Relaxed surfaces of WTaS (P4/nmm)

Miller indices refer to the conventional cell with roughly a = 3.3 Å, c = 9.2 Å. A slab's termination, or an adsorbate's site, needn't be the most stable one. Unless it was free, the lattice is the bulk crystal's, which may come from another functional.

A (001) slab (2 S, 2 Ta and 2 W atoms), relaxed in RPBE:
6
Lattice="3.2662 0 0 0 3.2662 0 0 0 21.7759" pbc="T T F"
S 0.817 0.817 7.414
Ta 2.45 2.45 8.5
W 0.817 0.817 10.151
W 2.45 2.45 11.625
Ta 0.817 0.817 13.276
S 2.45 2.45 14.362

A (001) slab with H added as an adsorbate (1 H, 8 S, 8 Ta and 8 W atoms), relaxed in RPBE with the first 12 atoms held:
25
Lattice="6.5324 0 0 0 6.5324 0 0 0 21.7759" pbc="T T F"
S 0.817 0.817 6.164
S 4.083 0.817 6.164
S 0.817 4.083 6.164
S 4.083 4.083 6.164
Ta 2.45 2.45 7.25
Ta 5.716 2.45 7.25
Ta 2.45 5.716 7.25
Ta 5.716 5.716 7.25
W 0.817 0.817 8.901
W 4.083 0.817 8.901
W 0.817 4.083 8.901
W 4.083 4.083 8.901
W 2.438 2.438 10.379
W 5.728 2.438 10.379
W 2.438 5.728 10.379
W 5.728 5.728 10.379
Ta 4.083 0.816 12.011
Ta 0.817 4.083 12.011
Ta 4.083 4.083 11.984
Ta 0.817 0.817 12.239
S 2.48 2.48 13.093
S 5.686 2.48 13.094
S 2.479 5.686 13.093
S 5.687 5.686 13.094
H 0.816 0.817 14.042
